Relaxed surfaces of IrAl (Pm-3m)

Miller indices refer to the conventional cell with roughly a = 3.0 Å. A slab's termination, or an adsorbate's site, needn't be the most stable one. Unless it was free, the lattice is the bulk crystal's, which may come from another functional.

A (110) slab with O added as an adsorbate (Al16Ir16O), relaxed in RPBE with the first 16 atoms held:
33
Lattice="6.0622 4.2866 0 -6.0622 4.2866 0 0 0 20.7499" pbc="T T F"
Al -1.516 2.143 5.817
Al 1.516 2.143 5.817
Al -1.516 6.43 5.817
Al 1.516 6.43 5.817
Ir 0 0 6.002
Ir -3.031 4.287 6.002
Ir 0 4.287 6.002
Ir 3.031 4.287 6.002
Al -4.547 4.287 8.032
Al -1.516 4.287 8.032
Al 1.516 4.287 8.032
Al 4.547 4.287 8.032
Ir -3.031 2.143 8.098
Ir 0 2.143 8.098
Ir 3.031 2.143 8.098
Ir 0 6.43 8.098
Ir 0 0.003 10.179
Al -1.524 2.142 10.211
Al 1.524 2.142 10.211
Ir -3.045 4.281 10.159
Ir 0 4.266 10.162
Ir 3.045 4.281 10.159
Al -1.511 6.428 10.202
Al 1.511 6.428 10.202
Ir 0 2.21 12.219
Ir 0 6.285 12.221
Ir -3.006 6.413 12.236
Ir 3.006 6.413 12.236
Al -1.543 4.248 12.44
Al 1.543 4.248 12.44
Al -4.549 4.26 12.509
Al 4.548 4.26 12.509
O -0.001 0.374 13.507

A (110) slab with O added as an adsorbate (Al16Ir16O), relaxed in RPBE with the first 16 atoms held:
33
Lattice="6.0622 4.2866 0 -6.0622 4.2866 0 0 0 20.7499" pbc="T T F"
Al -1.516 2.143 5.817
Al 1.516 2.143 5.817
Al -1.516 6.43 5.817
Al 1.516 6.43 5.817
Ir 0 0 6.002
Ir -3.031 4.287 6.002
Ir 0 4.287 6.002
Ir 3.031 4.287 6.002
Al -4.547 4.287 8.032
Al -1.516 4.287 8.032
Al 1.516 4.287 8.032
Al 4.547 4.287 8.032
Ir -3.031 2.143 8.098
Ir 0 2.143 8.098
Ir 3.031 2.143 8.098
Ir 0 6.43 8.098
Ir 0 0 10.165
Al -1.516 2.139 10.206
Al 1.516 2.139 10.206
Ir -3.038 4.287 10.156
Ir 0 4.287 10.181
Ir 3.038 4.287 10.156
Al -1.516 6.434 10.206
Al 1.516 6.434 10.206
Ir -3.031 2.143 12.231
Ir 3.031 2.143 12.231
Ir 0 2.233 12.224
Ir 0 6.34 12.224
Al -1.532 4.287 12.447
Al 1.532 4.287 12.447
Al -4.522 4.287 12.484
Al 4.522 4.287 12.484
O 0 0 13.49

A (110) slab with OH added as an adsorbate (Al16HIr16O), relaxed in RPBE with the first 16 atoms held:
34
Lattice="6.0622 4.2866 0 -6.0622 4.2866 0 0 0 20.7499" pbc="T T F"
Al -1.516 2.143 5.817
Al 1.516 2.143 5.817
Al -1.516 6.43 5.817
Al 1.516 6.43 5.817
Ir 0 0 6.002
Ir -3.031 4.287 6.002
Ir 0 4.287 6.002
Ir 3.031 4.287 6.002
Al -4.547 4.287 8.032
Al -1.516 4.287 8.032
Al 1.516 4.287 8.032
Al 4.547 4.287 8.032
Ir -3.031 2.143 8.098
Ir 0 2.143 8.098
Ir 3.031 2.143 8.098
Ir 0 6.43 8.098
Al -1.505 2.144 10.209
Al 1.519 2.143 10.202
Ir -3.031 4.268 10.153
Ir 0.006 4.288 10.152
Ir 3.031 4.297 10.217
Ir 6.056 4.288 10.152
Al -1.519 6.43 10.202
Al 1.505 6.43 10.208
Ir 0.015 2.145 12.237
Ir -3.031 2.283 12.215
Ir -3.031 6.355 12.221
Ir -0.015 6.431 12.237
Al -4.581 4.3 12.453
Al -1.481 4.299 12.453
Al 1.503 4.286 12.473
Al 4.559 4.286 12.47
O 3.031 4.777 13.727
H 3.02 5.092 14.65

A (110) slab with OH added as an adsorbate (Al16HIr16O), relaxed in RPBE with the first 16 atoms held:
34
Lattice="6.0622 4.2866 0 -6.0622 4.2866 0 0 0 20.7499" pbc="T T F"
Al -1.516 2.143 5.817
Al 1.516 2.143 5.817
Al -1.516 6.43 5.817
Al 1.516 6.43 5.817
Ir 0 0 6.002
Ir -3.031 4.287 6.002
Ir 0 4.287 6.002
Ir 3.031 4.287 6.002
Al -4.547 4.287 8.032
Al -1.516 4.287 8.032
Al 1.516 4.287 8.032
Al 4.547 4.287 8.032
Ir -3.031 2.143 8.098
Ir 0 2.143 8.098
Ir 3.031 2.143 8.098
Ir 0 6.43 8.098
Ir -3.034 4.287 10.148
Ir 3.034 4.287 10.148
Ir 0 0 10.226
Al -1.521 2.14 10.203
Al 1.521 2.14 10.203
Ir 0 4.287 10.153
Al -1.521 6.433 10.203
Al 1.521 6.433 10.203
Ir -3.031 2.144 12.236
Ir 3.031 2.143 12.236
Ir 0 2.273 12.215
Ir 0 6.301 12.215
Al -4.523 4.287 12.453
Al -1.562 4.287 12.476
Al 1.562 4.287 12.477
Al 4.523 4.287 12.454
O 0.001 0 13.727
H -6.061 4.287 14.704

A (110) slab with OH added as an adsorbate (Al16HIr16O), relaxed in RPBE with the first 16 atoms held:
34
Lattice="6.0622 4.2866 0 -6.0622 4.2866 0 0 0 20.7499" pbc="T T F"
Al -1.516 2.143 5.817
Al 1.516 2.143 5.817
Al -1.516 6.43 5.817
Al 1.516 6.43 5.817
Ir 0 0 6.002
Ir -3.031 4.287 6.002
Ir 0 4.287 6.002
Ir 3.031 4.287 6.002
Al -4.547 4.287 8.032
Al -1.516 4.287 8.032
Al 1.516 4.287 8.032
Al 4.547 4.287 8.032
Ir -3.031 2.143 8.098
Ir 0 2.143 8.098
Ir 3.031 2.143 8.098
Ir 0 6.43 8.098
Ir 3.026 4.303 10.137
Ir 0.012 0.018 10.18
Al 1.517 2.141 10.216
Al -1.51 2.155 10.238
Ir -3.039 4.292 10.165
Ir -0.004 4.262 10.165
Al -1.498 6.429 10.19
Al 1.512 6.439 10.219
Ir -2.986 6.459 12.194
Ir -0.009 6.461 12.239
Ir -3.041 2.17 12.26
Ir 0.061 2.251 12.284
Al 4.513 4.314 12.327
Al -1.508 4.308 12.435
Al 1.528 4.348 12.416
Al -4.536 4.263 12.624
O 0.789 0.96 14.039
H 0.069 0.555 14.553

A (110) slab with OH added as an adsorbate (Al16HIr16O), relaxed in RPBE with the first 16 atoms held:
34
Lattice="6.0622 4.2866 0 -6.0622 4.2866 0 0 0 20.7499" pbc="T T F"
Al -1.516 2.143 5.817
Al 1.516 2.143 5.817
Al -1.516 6.43 5.817
Al 1.516 6.43 5.817
Ir 0 0 6.002
Ir -3.031 4.287 6.002
Ir 0 4.287 6.002
Ir 3.031 4.287 6.002
Al -4.547 4.287 8.032
Al -1.516 4.287 8.032
Al 1.516 4.287 8.032
Al 4.547 4.287 8.032
Ir -3.031 2.143 8.098
Ir 0 2.143 8.098
Ir 3.031 2.143 8.098
Ir 0 6.43 8.098
Ir 0.009 4.288 10.144
Ir 3.022 4.288 10.144
Ir -0.002 0.002 10.157
Al -1.517 2.145 10.211
Al 1.516 2.123 10.219
Ir -3.029 4.289 10.157
Al -1.514 6.432 10.211
Al 1.516 6.452 10.222
Ir 0.001 2.147 12.23
Ir 3.03 2.147 12.23
Ir -3.035 2.158 12.235
Ir 0.003 6.444 12.235
Al -1.509 4.292 12.411
Al 1.516 4.296 12.408
Al 4.54 4.292 12.411
Al -4.547 4.282 12.974
O -4.547 4.303 14.732
H -4.547 5.134 15.228
